Relaxed surfaces of RhSi2Pd3 (Pn-3m)

Miller indices refer to the conventional cell with roughly a = 5.6 Å. A slab's termination, or an adsorbate's site, needn't be the most stable one. Unless it was free, the lattice is the bulk crystal's, which may come from another functional.

A (110) slab with Pd4Si2 beyond the crystal's formula (22 Pd, 6 Rh and 14 Si atoms), relaxed in r2SCAN:
42
Lattice="5.6398 0 0 0 7.9759 0 0 0 26.3038" pbc="T T F"
Si 1.31 0 7.239
Pd 2.786 1.948 7.209
Pd 0.034 2.04 7.209
Si 1.51 3.988 7.239
Pd 0.034 5.936 7.209
Pd 2.786 6.028 7.209
Si 4.23 1.994 9.13
Si 4.23 5.982 9.13
Pd 2.796 0 9.187
Rh 5.581 0 9.182
Pd 0.024 3.988 9.187
Rh 2.878 3.988 9.182
Si 1.401 0 11.156
Pd 2.823 1.994 11.154
Pd 5.636 1.994 11.154
Si 1.419 3.988 11.156
Pd 2.823 5.982 11.154
Pd 5.636 5.982 11.154
Rh 2.814 0 13.152
Pd 5.638 0 13.152
Si 4.23 1.994 13.152
Rh 0.005 3.988 13.152
Pd 2.822 3.988 13.152
Si 4.23 5.982 13.152
Si 1.401 0 15.147
Pd 2.823 1.994 15.15
Pd 5.636 1.994 15.15
Si 1.419 3.988 15.147
Pd 2.823 5.982 15.15
Pd 5.636 5.982 15.15
Pd 2.796 0 17.117
Rh 5.581 0 17.122
Pd 0.024 3.988 17.117
Rh 2.878 3.988 17.122
Si 4.23 1.994 17.174
Si 4.23 5.982 17.174
Si 1.31 0 19.065
Pd 2.786 1.948 19.095
Pd 0.034 2.04 19.095
Si 1.51 3.988 19.065
Pd 0.034 5.936 19.095
Pd 2.786 6.028 19.095

A (110) slab with Pd12Si6 beyond the crystal's formula (24 Pd, 4 Rh and 14 Si atoms), relaxed in r2SCAN:
42
Lattice="5.6398 0 0 0 7.9759 0 0 0 26.3038" pbc="T T F"
Si 4.23 1.994 7.131
Si 4.23 5.982 7.131
Pd 2.832 0 7.227
Pd 5.573 0 7.226
Pd 2.886 3.988 7.226
Pd 5.627 3.988 7.227
Si 1.336 0 9.193
Pd 0.011 2.022 9.161
Pd 2.809 1.966 9.161
Si 1.484 3.988 9.193
Pd 0.011 5.954 9.161
Pd 2.809 6.01 9.161
Si 4.23 1.994 11.142
Si 4.23 5.982 11.142
Pd 2.802 0 11.157
Rh 5.612 0 11.161
Pd 0.018 3.988 11.157
Rh 2.847 3.988 11.161
Si 1.41 0 13.152
Pd 2.823 1.994 13.152
Pd 5.637 1.994 13.152
Si 1.41 3.988 13.152
Pd 2.823 5.982 13.152
Pd 5.637 5.982 13.152
Pd 0.018 0 15.146
Rh 2.847 0 15.143
Pd 2.802 3.988 15.146
Rh 5.612 3.988 15.143
Si 4.23 1.994 15.161
Si 4.23 5.982 15.161
Si 1.484 0 17.111
Pd 0.011 1.966 17.143
Pd 2.809 2.022 17.143
Si 1.336 3.988 17.111
Pd 0.011 6.01 17.143
Pd 2.809 5.954 17.143
Pd 2.886 0 19.078
Pd 5.627 0 19.077
Pd 2.832 3.988 19.077
Pd 5.573 3.988 19.078
Si 4.23 1.994 19.172
Si 4.23 5.982 19.172

A (110) slab with Pd10Si4 beyond the crystal's formula (34 Pd, 8 Rh and 20 Si atoms), relaxed in r2SCAN:
62
Lattice="5.6398 0 0 0 15.9518 0 0 0 26.3038" pbc="T T F"
Pd 4.393 0 8.501
Si 1.203 0 9.027
Pd 2.731 2.036 9.142
Pd 2.731 13.916 9.142
Pd 0.025 2.235 9.173
Si 1.521 4.101 9.248
Pd 0.019 5.988 9.215
Pd 2.813 6.093 9.225
Pd 2.813 9.859 9.225
Pd 0.019 9.964 9.215
Si 1.521 11.85 9.248
Pd 0.025 13.716 9.173
Si 1.318 7.976 9.283
Pd 2.765 0 11.021
Rh 5.554 0 11.054
Si 4.207 2.027 11.052
Si 4.207 13.925 11.052
Rh 2.875 4.038 11.186
Pd 0.026 4.056 11.206
Si 4.237 6.014 11.189
Rh 5.601 7.976 11.24
Si 4.237 9.937 11.189
Pd 0.026 11.896 11.206
Rh 2.875 11.914 11.186
Pd 2.792 7.976 11.262
Si 1.401 0 13.026
Pd 2.817 1.972 13.072
Pd 5.622 1.986 13.078
Pd 2.817 13.98 13.072
Pd 5.622 13.966 13.078
Si 1.41 3.988 13.152
Pd 0.003 6.004 13.232
Pd 2.838 5.99 13.226
Pd 0.003 9.948 13.232
Pd 2.838 9.962 13.226
Si 1.41 11.964 13.152
Si 1.419 7.976 13.278
Pd 0.028 0 15.042
Rh 2.859 0 15.064
Si 4.223 1.961 15.115
Pd 2.794 3.92 15.098
Rh 5.584 3.938 15.118
Pd 2.794 12.032 15.098
Rh 5.584 12.014 15.118
Si 4.223 13.99 15.115
Rh 2.905 7.976 15.25
Si 4.252 5.949 15.252
Pd 0.055 7.976 15.283
Si 4.252 10.003 15.252
Si 1.502 0 17.02
Pd 0.007 1.883 17.079
Pd 2.801 1.988 17.089
Si 1.299 3.874 17.055
Pd 2.795 5.74 17.131
Pd 2.795 10.211 17.131
Si 1.299 12.077 17.055
Pd 2.801 13.964 17.089
Pd 0.007 14.069 17.079
Pd 0.089 5.94 17.162
Pd 0.089 10.012 17.162
Si 1.617 7.976 17.276
Pd 4.066 7.976 17.803

A (110) slab with Pd10Si4 beyond the crystal's formula (34 Pd, 8 Rh and 20 Si atoms), relaxed in r2SCAN:
62
Lattice="7.9759 0 0 0 11.2796 0 0 0 26.3038" pbc="T T F"
Pd 0 1.245 8.445
Si 0 10.134 9.095
Pd 2.015 2.842 9.212
Pd 5.961 2.842 9.212
Si 0 4.235 9.158
Pd 2.022 5.592 9.166
Pd 5.954 5.592 9.166
Pd 1.91 8.524 9.166
Pd 6.066 8.524 9.166
Pd 2.196 11.254 9.223
Pd 5.779 11.254 9.223
Si 3.988 4.163 9.252
Si 3.988 9.697 9.251
Rh 0 0.075 11.142
Rh 0 5.672 11.118
Si 1.965 7.051 11.075
Si 6.011 7.051 11.075
Pd 0 8.521 11.121
Si 2.016 1.412 11.166
Si 5.96 1.412 11.166
Pd 0 2.838 11.17
Rh 3.988 2.78 11.216
Pd 3.988 5.626 11.164
Rh 3.988 8.384 11.171
Pd 3.988 11.243 11.249
Pd 1.979 5.647 13.119
Pd 5.997 5.647 13.119
Pd 1.969 8.452 13.118
Pd 6.007 8.452 13.118
Pd 1.969 0.008 13.185
Pd 6.007 0.008 13.185
Pd 1.979 2.813 13.185
Pd 5.997 2.813 13.185
Si 0 4.23 13.152
Si 3.988 4.23 13.152
Si 0 9.87 13.152
Si 3.988 9.87 13.152
Rh 3.988 0.076 15.133
Pd 3.988 2.834 15.14
Pd 0 5.622 15.134
Rh 3.988 5.68 15.088
Si 2.016 7.048 15.138
Si 5.96 7.048 15.138
Pd 3.988 8.496 15.054
Si 1.965 1.409 15.229
Si 6.011 1.409 15.229
Rh 0 2.788 15.186
Rh 0 8.385 15.161
Pd 0 11.219 15.183
Pd 2.022 2.868 17.138
Pd 5.954 2.868 17.138
Si 0 4.225 17.145
Si 3.988 4.297 17.052
Pd 2.015 5.618 17.092
Pd 5.961 5.618 17.092
Pd 2.196 8.485 17.081
Pd 5.779 8.485 17.081
Si 3.988 10.042 17.053
Pd 1.91 11.216 17.138
Pd 6.066 11.216 17.138
Si 0 9.606 17.209
Pd 0 7.215 17.858

A (110) slab with Pd12Si4 beyond the crystal's formula (36 Pd, 8 Rh and 20 Si atoms), relaxed in r2SCAN:
64
Lattice="7.9759 0 0 0 11.2796 0 0 0 26.3038" pbc="T T F"
Pd 0 1.289 8.57
Pd 3.988 7.171 8.57
Si 3.988 9.558 9.114
Si 0 10.182 9.114
Pd 2.063 2.862 9.175
Pd 5.913 2.862 9.175
Si 0 4.172 9.171
Si 3.988 4.288 9.171
Pd 1.925 5.598 9.175
Pd 6.051 5.598 9.175
Pd 1.753 8.521 9.175
Pd 6.223 8.521 9.175
Pd 2.235 11.218 9.175
Pd 5.741 11.218 9.175
Si 2.043 1.411 11.114
Si 5.933 1.411 11.114
Si 1.945 7.049 11.114
Si 6.031 7.049 11.114
Rh 0 0.078 11.15
Pd 0 2.82 11.159
Rh 3.988 2.809 11.171
Pd 3.988 5.639 11.159
Rh 0 5.651 11.171
Rh 3.988 8.381 11.15
Pd 0 8.516 11.206
Pd 3.988 11.223 11.206
Pd 1.994 0.008 13.152
Pd 5.982 0.008 13.152
Pd 1.994 2.811 13.152
Pd 5.982 2.811 13.152
Si 0 4.23 13.152
Si 3.988 4.23 13.152
Pd 1.994 5.649 13.152
Pd 5.982 5.649 13.152
Pd 1.994 8.452 13.152
Pd 5.982 8.452 13.152
Si 0 9.87 13.152
Si 3.988 9.87 13.152
Rh 0 2.809 15.133
Pd 3.988 2.82 15.145
Pd 0 5.639 15.145
Rh 3.988 5.651 15.133
Pd 3.988 8.516 15.098
Pd 0 11.223 15.098
Rh 3.988 0.078 15.154
Si 1.945 1.411 15.19
Si 6.031 1.411 15.19
Si 2.043 7.049 15.19
Si 5.933 7.049 15.19
Rh 0 8.381 15.154
Pd 1.925 2.862 17.129
Pd 6.051 2.862 17.129
Si 3.988 4.172 17.133
Si 0 4.288 17.133
Pd 2.063 5.598 17.129
Pd 5.913 5.598 17.129
Pd 2.235 8.521 17.129
Pd 5.741 8.521 17.129
Pd 1.753 11.218 17.129
Pd 6.223 11.218 17.129
Si 0 9.558 17.19
Si 3.988 10.182 17.19
Pd 3.988 1.289 17.734
Pd 0 7.171 17.734

A (110) slab with Pd8Si4 beyond the crystal's formula (44 Pd, 12 Rh and 28 Si atoms), relaxed in r2SCAN:
84
Lattice="5.6398 0 0 0 15.9518 0 0 0 30.2918" pbc="T T F"
Pd 4.103 0.54 8.92
Si 1.237 4.261 9.228
Pd 2.739 6.052 9.178
Pd 5.578 6.183 9.158
Si 1.48 8.07 9.25
Pd 0.02 9.967 9.215
Pd 2.799 10.059 9.213
Pd 2.917 13.8 9.178
Pd 0.11 14.018 9.18
Si 1.735 15.804 9.192
Si 1.321 11.969 9.259
Pd 0.87 1.983 9.607
Si 4.333 1.952 10.935
Pd 2.774 3.871 11.039
Si 4.163 5.976 11.105
Rh 5.543 4.033 11.151
Rh 2.859 8.009 11.186
Pd 5.636 7.999 11.201
Si 4.232 9.994 11.156
Pd 2.799 11.968 11.228
Rh 5.591 11.991 11.198
Si 4.253 13.948 11.171
Pd 0.086 15.885 11.203
Rh 2.911 15.919 11.251
Pd 2.856 2.001 13.108
Pd 5.633 1.981 13.1
Si 1.401 3.959 13.092
Pd 2.795 5.946 13.104
Pd 5.616 5.98 13.125
Si 1.408 7.972 13.146
Si 1.427 0.01 13.201
Pd 0 9.988 13.161
Pd 2.816 9.976 13.169
Si 1.401 11.974 13.189
Pd 0.004 13.962 13.197
Pd 2.825 13.956 13.204
Si 4.23 1.994 15.146
Rh 2.815 3.97 15.115
Pd 5.638 3.965 15.107
Si 4.224 5.965 15.105
Rh 0.001 7.976 15.121
Pd 2.825 7.963 15.118
Si 4.23 9.97 15.146
Rh 0.005 0.018 15.177
Pd 2.822 0.023 15.184
Rh 2.818 11.964 15.171
Pd 5.635 11.977 15.174
Si 4.236 13.974 15.187
Si 1.393 3.977 17.091
Pd 2.816 5.977 17.095
Pd 5.634 5.983 17.088
Si 1.419 7.966 17.103
Pd 0.003 9.964 17.123
Pd 2.82 9.951 17.131
Si 1.411 11.968 17.146
Si 1.419 0.029 17.2
Pd 2.827 2.007 17.191
Pd 5.604 1.987 17.184
Pd 0.025 13.994 17.188
Pd 2.844 13.959 17.166
Rh 5.549 4.02 19.04
Pd 2.734 4.055 19.089
Si 4.207 5.992 19.121
Rh 2.869 7.948 19.094
Pd 0.021 7.971 19.064
Si 4.227 9.946 19.136
Pd 2.824 11.941 19.091
Rh 5.601 11.931 19.105
Rh 2.917 15.906 19.141
Si 4.297 13.963 19.187
Pd 0.046 0.117 19.253
Si 4.127 2.036 19.356
Pd 1.95 2.005 20.685
Si 1.499 7.971 21.033
Si 1.34 11.87 21.042
Si 1.085 4.136 21.1
Pd 2.709 5.921 21.112
Pd 5.543 6.14 21.114
Pd 0.021 9.881 21.078
Pd 2.8 9.973 21.077
Pd 2.882 13.756 21.134
Pd 0.081 13.887 21.114
Si 1.583 15.678 21.064
Pd 4.357 3.448 21.372

A (110) slab with Pd6Si4 beyond the crystal's formula (42 Pd, 12 Rh and 28 Si atoms), relaxed in r2SCAN:
82
Lattice="5.6398 0 0 0 15.9518 0 0 0 26.3038" pbc="T T F"
Pd 2.823 2.063 7.174
Pd 0.016 2.171 7.187
Pd 0.032 5.932 7.213
Pd 2.821 6.033 7.215
Pd 2.871 9.791 7.176
Pd 0.065 9.909 7.19
Si 1.311 0.263 7.276
Si 1.526 4.053 7.259
Si 1.343 7.912 7.258
Si 1.562 11.7 7.277
Pd 1.714 13.972 7.87
Si 4.121 13.967 9.037
Si 4.262 2.012 9.138
Si 4.285 9.96 9.133
Pd 0.019 12.028 9.104
Rh 5.572 15.921 9.13
Pd 2.815 0.078 9.195
Pd 0.04 4.014 9.222
Rh 2.895 3.994 9.205
Si 4.236 5.984 9.167
Pd 2.82 7.969 9.221
Rh 5.605 7.956 9.202
Rh 2.9 11.903 9.192
Pd 0.01 9.994 11.146
Si 1.403 11.973 11.14
Pd 2.803 13.962 11.127
Pd 5.598 13.957 11.116
Pd 0.003 1.977 11.152
Pd 2.828 1.996 11.174
Si 1.428 3.983 11.177
Pd 0.007 5.986 11.179
Pd 2.822 5.98 11.177
Si 1.41 7.986 11.174
Pd 2.835 9.971 11.164
Si 1.387 15.944 11.152
Rh 0.007 3.978 13.146
Pd 5.629 7.988 13.143
Si 4.227 9.99 13.147
Rh 0.001 11.981 13.15
Pd 2.814 11.982 13.146
Si 4.232 1.973 13.156
Pd 2.831 3.976 13.161
Si 4.23 5.982 13.152
Rh 2.813 7.986 13.158
Si 4.23 13.958 13.152
Pd 0.006 15.933 13.158
Rh 2.819 15.934 13.154
Pd 5.624 1.993 15.14
Si 1.41 3.978 15.13
Pd 2.813 5.977 15.125
Pd 5.637 5.984 15.127
Si 1.392 7.981 15.126
Pd 5.631 9.968 15.13
Pd 2.81 1.969 15.158
Pd 2.817 9.986 15.152
Si 1.432 11.972 15.152
Pd 0.017 13.954 15.177
Pd 2.861 13.958 15.188
Si 1.417 15.942 15.164
Rh 5.559 0.061 17.112
Pd 0 3.995 17.083
Rh 2.855 4.008 17.102
Si 4.224 5.98 17.137
Pd 2.78 7.95 17.082
Rh 5.565 7.97 17.099
Pd 0.005 11.886 17.108
Si 4.174 2.004 17.171
Si 4.198 9.951 17.165
Rh 2.888 11.995 17.173
Pd 2.801 15.888 17.2
Si 4.339 13.949 17.267
Pd 1.105 13.943 18.434
Si 1.258 0.263 19.027
Si 1.477 4.052 19.045
Si 1.294 7.911 19.045
Si 1.508 11.701 19.027
Pd 2.755 2.055 19.114
Pd 5.588 2.172 19.128
Pd 5.639 5.931 19.089
Pd 2.788 6.032 19.091
Pd 2.804 9.793 19.117
Pd 5.637 9.901 19.13

A (110) slab with Pd16Si8 beyond the crystal's formula (46 Pd, 10 Rh and 28 Si atoms), relaxed in r2SCAN:
84
Lattice="7.9759 0 0 0 11.2796 0 0 0 26.3038" pbc="T T F"
Si 1.997 1.391 7.121
Si 5.979 1.391 7.121
Si 2.051 6.961 7.149
Si 5.925 6.961 7.149
Pd 0 0.035 7.215
Pd 3.988 2.75 7.185
Pd 0 2.777 7.221
Pd 0 5.637 7.226
Rh 3.988 5.593 7.247
Pd 3.988 8.388 7.229
Pd 3.988 11.276 7.225
Pd 0 8.364 7.255
Pd 1.974 2.823 9.14
Pd 6.002 2.823 9.14
Si 3.988 4.182 9.154
Si 0 4.283 9.203
Pd 2.005 5.623 9.191
Pd 5.97 5.623 9.191
Pd 1.971 8.453 9.162
Pd 6.004 8.453 9.162
Si 3.988 9.787 9.192
Si 0 9.918 9.179
Pd 2.019 11.255 9.152
Pd 5.957 11.255 9.152
Rh 0 0.021 11.147
Si 1.998 1.41 11.125
Si 5.978 1.41 11.125
Rh 3.988 2.804 11.14
Pd 0 2.831 11.152
Pd 3.988 5.624 11.165
Rh 0 5.662 11.177
Si 1.994 7.054 11.158
Si 5.982 7.054 11.158
Rh 3.988 8.436 11.172
Pd 0 8.475 11.161
Pd 3.988 11.264 11.15
Pd 1.992 0.003 13.139
Pd 5.984 0.003 13.139
Pd 1.997 2.815 13.139
Pd 5.979 2.815 13.139
Si 0 4.23 13.152
Si 3.988 4.23 13.152
Pd 1.997 5.644 13.164
Pd 5.979 5.644 13.164
Pd 1.992 8.457 13.165
Pd 5.984 8.457 13.165
Si 0 9.87 13.152
Si 3.988 9.87 13.152
Rh 3.988 0.024 15.132
Si 1.994 1.406 15.146
Si 5.982 1.406 15.146
Rh 0 2.798 15.127
Pd 3.988 2.836 15.139
Pd 0 11.264 15.143
Pd 0 5.629 15.152
Rh 3.988 5.655 15.164
Si 1.998 7.05 15.179
Si 5.978 7.05 15.179
Rh 0 8.439 15.157
Pd 3.988 8.475 15.154
Pd 1.971 0.006 17.142
Pd 6.004 0.006 17.142
Pd 2.005 2.837 17.113
Pd 5.97 2.837 17.113
Si 0 4.177 17.101
Si 3.988 4.278 17.15
Si 0 9.821 17.125
Si 3.988 9.952 17.111
Pd 1.974 5.637 17.164
Pd 6.002 5.637 17.164
Pd 2.019 8.485 17.152
Pd 5.957 8.485 17.152
Pd 0 0.095 19.049
Pd 3.988 0.072 19.074
Pd 0 2.823 19.078
Rh 3.988 2.867 19.057
Pd 0 5.683 19.083
Pd 3.988 5.71 19.119
Pd 0 8.425 19.089
Pd 3.988 8.463 19.079
Si 2.051 1.499 19.154
Si 5.925 1.499 19.154
Si 1.997 7.069 19.183
Si 5.979 7.069 19.183

A (110) slab with Pd2Rh2Si2 beyond the crystal's formula (20 Pd, 8 Rh and 14 Si atoms), relaxed in r2SCAN:
42
Lattice="5.6398 0 0 0 7.9759 0 0 0 26.3038" pbc="T T F"
Pd 2.694 1.952 7.238
Pd 5.6 2.026 7.206
Si 1.423 4.039 7.244
Rh 5.631 5.932 7.225
Pd 2.798 6.017 7.19
Si 1.242 7.913 7.236
Si 4.195 1.99 9.128
Si 4.254 5.976 9.103
Rh 5.578 0.006 9.204
Pd 0.001 3.967 9.208
Rh 2.848 3.994 9.173
Pd 2.784 7.96 9.173
Pd 2.837 5.981 11.146
Pd 2.816 1.992 11.152
Pd 5.632 1.992 11.159
Si 1.42 3.987 11.156
Pd 0.005 5.978 11.161
Si 1.405 7.973 11.154
Rh 2.815 0.001 13.149
Pd 0.001 0 13.153
Si 4.23 1.994 13.152
Rh 0.005 3.987 13.155
Pd 2.819 3.988 13.151
Si 4.23 5.982 13.152
Si 1.399 0.001 15.148
Pd 2.828 1.996 15.145
Pd 2.815 5.986 15.143
Pd 0.004 1.996 15.152
Si 1.415 3.991 15.15
Pd 5.623 5.983 15.158
Pd 2.819 0.021 17.096
Pd 0.036 4.004 17.131
Rh 2.881 3.982 17.1
Rh 5.612 7.969 17.13
Si 4.265 1.998 17.176
Si 4.205 5.988 17.201
Pd 0.126 2.036 19.066
Pd 2.86 1.962 19.098
Si 1.578 4.05 19.068
Pd 0.022 5.947 19.114
Rh 2.828 6.032 19.079
Si 1.397 7.925 19.059

A (110) slab with Pd12Si4 beyond the crystal's formula (36 Pd, 8 Rh and 20 Si atoms), relaxed in r2SCAN:
64
Lattice="5.6398 0 0 0 15.9518 0 0 0 26.3038" pbc="T T F"
Pd 4.464 0.03 8.443
Pd 3.937 11.894 8.383
Si 1.2 0.089 9.03
Pd 2.757 2.047 9.119
Si 1.603 11.843 9.086
Pd 0.028 2.274 9.162
Si 1.535 4.103 9.234
Pd 5.631 5.959 9.211
Pd 2.809 6.093 9.225
Pd 0.036 9.943 9.201
Pd 0.073 13.743 9.174
Pd 2.693 14.101 9.169
Si 1.272 7.915 9.321
Pd 2.797 9.693 9.26
Si 4.22 13.935 11.038
Rh 5.561 0.013 11.057
Pd 2.772 0.053 11.058
Si 4.217 2.042 11.053
Rh 2.891 11.914 11.12
Rh 2.873 4.037 11.177
Pd 0.031 4.061 11.202
Si 4.227 6.005 11.203
Si 4.241 9.933 11.193
Pd 0.06 11.888 11.161
Pd 2.776 7.944 11.31
Rh 5.584 7.969 11.267
Si 1.407 0.001 13.017
Pd 2.82 1.993 13.074
Pd 5.63 2.005 13.066
Pd 5.623 13.949 13.071
Pd 2.82 13.963 13.06
Si 1.41 3.988 13.152
Pd 0 5.982 13.23
Pd 2.83 5.971 13.238
Pd 0 9.965 13.244
Pd 2.836 9.979 13.233
Si 1.41 11.964 13.152
Si 1.413 7.975 13.287
Pd 0.044 0.032 14.994
Rh 2.876 0.007 15.037
Si 4.233 1.971 15.101
Pd 2.789 3.915 15.102
Rh 5.586 3.938 15.127
Pd 2.76 12.039 15.142
Si 4.218 13.994 15.111
Pd 0.047 7.923 15.246
Rh 2.899 7.963 15.247
Rh 5.569 12.014 15.184
Si 4.243 5.934 15.25
Si 4.24 9.992 15.266
Si 1.548 0.061 16.983
Pd 0.023 14.234 17.044
Pd 0.011 1.883 17.079
Pd 2.829 2.017 17.093
Si 1.285 3.873 17.069
Pd 2.792 5.702 17.142
Pd 0.127 9.827 17.135
Pd 2.747 10.185 17.129
Pd 2.784 13.985 17.103
Pd 0.062 5.929 17.184
Si 1.217 12.085 17.218
Si 1.62 7.887 17.274
Pd 3.996 7.946 17.861
Pd 4.523 12.033 17.921
